Relaxed crystal structures

NiCoSnS4 (P4/nmm), relaxed in r2SCAN+rVV10:
{"group": "P4/nmm", "origin": 2, "cell": {"a": 3.609, "c": 20.622}, "sites": [["Ni", "2a", 0.75, 0.25, 0], ["Co", "2b", 0.75, 0.25, 0.5], ["Sn", "2c", 0.25, 0.25, 0.2733], ["S", "2c", 0.25, 0.25, 0.1604], ["S", "2c", 0.25, 0.25, 0.4427], ["S", "2c", 0.25, 0.25, 0.6865], ["S", "2c", 0.25, 0.25, 0.9399]]}

NiCoSnS4 (P4122), relaxed in r2SCAN+rVV10:
{"group": "P4_122", "cell": {"a": 7.122, "c": 10.105}, "sites": [["Ni", "4a", 0, 0.2378, 0], ["Sn", "4b", 0.5, 0.2315, 0], ["Co", "4c", 0.2482, 0.2482, 0.375], ["S", "8d", -0.0006, 0.2332, 0.2374], ["S", "8d", 0.5203, 0.2369, 0.2535]]}

NiCoSnS4 (P4122), relaxed in r2SCAN+rVV10:
{"group": "P4_122", "cell": {"a": 7.049, "c": 9.687}, "sites": [["Co", "4a", 0, 0.2345, 0], ["Sn", "4b", 0.5, 0.2347, 0], ["Ni", "4c", 0.2448, 0.2448, 0.375], ["S", "8d", -0.0064, 0.2228, 0.2363], ["S", "8d", 0.5255, 0.2269, 0.2633]]}

NiCoSnS4 (P1), relaxed in r2SCAN+rVV10:
{"group": "P1", "cell": {"a": 3.629, "b": 6.082, "c": 6.3, "alpha": 64.68, "beta": 76.78, "gamma": 87.37}, "sites": [["Ni", "1a", 0, 0, 0], ["Co", "1a", 0.686, 0.697, 0.5432], ["Sn", "1a", 0.2896, 0.2691, 0.4576], ["S", "1a", 0.0938, 0.4473, 0.7527], ["S", "1a", 0.4107, 0.995, 0.2537], ["S", "1a", 0.629, 0.94, 0.7441], ["S", "1a", 0.8579, 0.5678, 0.2432]]}

NiCoSnS4 (Pnma), relaxed in r2SCAN+rVV10:
{"group": "Pnma", "cell": {"a": 10.807, "b": 3.443, "c": 12.219}, "sites": [["Sn", "4c", 0.7681, 0.25, 0.6733], ["Ni", "4c", 0.4115, 0.25, 0.0983], ["Co", "4c", 0.4515, 0.25, 0.6137], ["S", "4c", 0.1884, 0.25, 0.1512], ["S", "4c", 0.1126, 0.25, 0.4702], ["S", "4c", 0.5489, 0.25, 0.781], ["S", "4c", 0.4204, 0.25, 0.4333]]}

NiCoSnS4 (Imma), relaxed in r2SCAN+rVV10:
{"group": "Imma", "cell": {"a": 7.232, "b": 7.072, "c": 10.046}, "sites": [["Ni", "4a", 0, 0, 0], ["Sn", "4d", 0.25, 0.25, 0.75], ["Co", "4e", 0, 0.25, 0.3877], ["S", "8h", 0, 0.005, 0.2395], ["S", "8i", 0.2268, 0.25, 0.0002]]}

NiCoSnS4 (P3m1), relaxed in r2SCAN+rVV10:
{"group": "P3m1", "cell": {"a": 3.619, "c": 12.151}, "sites": [["Sn", "1a", 0, 0, 0], ["S", "1b", "1/3", "2/3", 0.1218], ["S", "1c", "2/3", "1/3", 0.878], ["S", "1c", "2/3", "1/3", 0.3799], ["Ni", "1b", "1/3", "2/3", 0.4361], ["Co", "1c", "2/3", "1/3", 0.5604], ["S", "1b", "1/3", "2/3", 0.6205]]}

NiCoSnS4 (P21), relaxed in r2SCAN+rVV10:
{"group": "P2_1", "cell": {"a": 7.068, "b": 9.922, "c": 7.073, "beta": 89.79}, "sites": [["Co", "2a", 0.2393, 0, 0.0036], ["Ni", "2a", -0.0001, 0.2505, 0.7605], ["Sn", "2a", 0.2306, -0.0041, 0.5001], ["Sn", "2a", 0.5041, 0.2503, 0.7607], ["Co", "2a", 0.2492, 0.3727, 0.242], ["Ni", "2a", 0.2498, 0.6231, 0.7639], ["S", "2a", 0.233, 0.2306, 0.9955], ["S", "2a", 0.9958, 0.4911, 0.7741], ["S", "2a", 0.2309, 0.769, 0.0042], ["S", "2a", 0.9945, 0.5109, 0.223], ["S", "2a", 0.2357, 0.2565, 0.5178], ["S", "2a", 0.5249, 0.5083, 0.7711], ["S", "2a", 0.2328, 0.7374, 0.4886], ["S", "2a", 0.5259, 0.4931, 0.2275]]}

NiCoSnS4 (P4122), no spin, relaxed in r2SCAN+rVV10:
{"group": "P4_122", "cell": {"a": 6.948, "c": 9.838}, "sites": [["Ni", "4a", 0, 0.2367, 0], ["Sn", "4b", 0.5, 0.2358, 0], ["Co", "4c", 0.2446, 0.2446, 0.375], ["S", "8d", 0.0066, 0.2265, 0.2378], ["S", "8d", 0.5108, 0.2288, 0.2614]]}
